Relaxed structures: MgSc3Ir2

Films of MgSc3Ir2 with (110) faces were cut to different thicknesses. Each has the bulk's composition, and bare surfaces. Indices refer to the conventional cell of the ordered crystal (P4/mmm). The in-plane lattice was held at the bulk's, and all atoms relaxed.

MgSc3Ir2 (P4/mmm), relaxed in r2SCAN:
{"group": "P4/mmm", "cell": {"a": 3.128, "c": 11.893}, "sites": [["Ir", "2h", 0.5, 0.5, 0.1448], ["Mg", "1d", 0.5, 0.5, 0.5], ["Sc", "1a", 0, 0, 0], ["Sc", "2g", 0, 0, 0.2809]]}

MgSc3Ir2 (P4/mmm), relaxed in PBEsol:
{"group": "P4/mmm", "cell": {"a": 3.105, "c": 11.767}, "sites": [["Ir", "2h", 0.5, 0.5, 0.1453], ["Mg", "1d", 0.5, 0.5, 0.5], ["Sc", "1a", 0, 0, 0], ["Sc", "2g", 0, 0, 0.2823]]}

The (110) surface of MgSc3Ir2 (P4/mmm), 4.4 Å film, relaxed in r2SCAN:
12
Lattice="11.8883 0 0 0 4.4228 0 0 0 15.2007" pbc="T T F"
Sc 0 2.211 6.396
Sc 3.15 2.211 6.431
Sc 8.738 2.211 6.431
Ir 1.658 0 6.636
Mg 5.944 0 6.617
Ir 10.231 0 6.636
Ir 1.658 2.211 8.565
Mg 5.944 2.211 8.584
Ir 10.231 2.211 8.565
Sc 0 0 8.805
Sc 3.15 0 8.77
Sc 8.738 0 8.77

The (110) surface of MgSc3Ir2 (P4/mmm), 4.4 Å film, relaxed in PBEsol:
12
Lattice="11.767 0 0 0 4.391 0 0 0 15.2007" pbc="T T F"
Sc 0 2.196 6.395
Sc 3.128 2.196 6.433
Sc 8.639 2.196 6.433
Ir 1.642 0 6.649
Mg 5.883 0 6.602
Ir 10.125 0 6.649
Ir 1.642 2.196 8.552
Mg 5.883 2.196 8.598
Ir 10.125 2.196 8.552
Sc 0 0 8.806
Sc 3.128 0 8.768
Sc 8.639 0 8.768

The (110) surface of MgSc3Ir2 (P4/mmm), 6.6 Å film, relaxed in r2SCAN:
18
Lattice="11.8883 0 0 0 4.4228 0 0 0 17.4014" pbc="T T F"
Sc 0 2.211 6.32
Sc 3.135 2.211 6.362
Sc 8.753 2.211 6.362
Ir 1.681 0 6.611
Mg 5.944 0 6.586
Ir 10.207 0 6.611
Sc 0 0 8.701
Sc 3.276 0 8.701
Sc 8.613 0 8.701
Ir 1.698 2.211 8.701
Mg 5.944 2.211 8.701
Ir 10.19 2.211 8.701
Ir 1.681 0 10.791
Mg 5.944 0 10.815
Ir 10.207 0 10.791
Sc 3.135 2.211 11.039
Sc 8.753 2.211 11.039
Sc 0 2.211 11.082

The (110) surface of MgSc3Ir2 (P4/mmm), 6.6 Å film, relaxed in PBEsol:
18
Lattice="11.767 0 0 0 4.391 0 0 0 17.4014" pbc="T T F"
Sc 0 2.196 6.34
Sc 3.113 2.196 6.375
Sc 8.654 2.196 6.375
Ir 1.67 0 6.632
Mg 5.883 0 6.561
Ir 10.097 0 6.632
Sc 0 0 8.701
Sc 3.27 0 8.701
Sc 8.497 0 8.701
Ir 1.692 2.196 8.701
Mg 5.883 2.196 8.701
Ir 10.075 2.196 8.701
Ir 1.67 0 10.769
Mg 5.883 0 10.841
Ir 10.097 0 10.769
Sc 3.113 2.196 11.026
Sc 8.654 2.196 11.026
Sc 0 2.196 11.062

The (110) surface of MgSc3Ir2 (P4/mmm), 8.8 Å film, relaxed in r2SCAN:
24
Lattice="11.8883 0 0 0 4.4228 0 0 0 19.6021" pbc="T T F"
Sc 0 2.211 6.27
Sc 3.115 2.211 6.314
Sc 8.774 2.211 6.314
Ir 1.67 0 6.587
Mg 5.944 0 6.617
Ir 10.219 0 6.587
Sc 0 0 8.662
Sc 3.269 0 8.652
Sc 8.619 0 8.652
Ir 1.703 2.211 8.669
Mg 5.944 2.211 8.711
Ir 10.186 2.211 8.669
Ir 1.703 0 10.933
Mg 5.944 0 10.891
Ir 10.186 0 10.933
Sc 0 2.211 10.94
Sc 3.269 2.211 10.95
Sc 8.619 2.211 10.95
Ir 1.67 2.211 13.015
Mg 5.944 2.211 12.985
Ir 10.219 2.211 13.015
Sc 0 0 13.332
Sc 3.115 0 13.288
Sc 8.774 0 13.288

The (110) surface of MgSc3Ir2 (P4/mmm), 8.8 Å film, relaxed in PBEsol:
24
Lattice="11.767 0 0 0 4.391 0 0 0 19.6021" pbc="T T F"
Sc 0 2.196 6.306
Sc 3.095 2.196 6.341
Sc 8.672 2.196 6.341
Ir 1.656 0 6.621
Mg 5.883 0 6.582
Ir 10.111 0 6.621
Sc 0 0 8.679
Sc 3.267 0 8.659
Sc 8.5 0 8.659
Ir 1.7 2.196 8.681
Mg 5.883 2.196 8.697
Ir 10.067 2.196 8.681
Ir 1.7 0 10.922
Mg 5.883 0 10.905
Ir 10.067 0 10.922
Sc 0 2.196 10.923
Sc 3.267 2.196 10.943
Sc 8.5 2.196 10.943
Ir 1.656 2.196 12.981
Mg 5.883 2.196 13.02
Ir 10.111 2.196 12.981
Sc 0 0 13.296
Sc 3.095 0 13.262
Sc 8.672 0 13.262
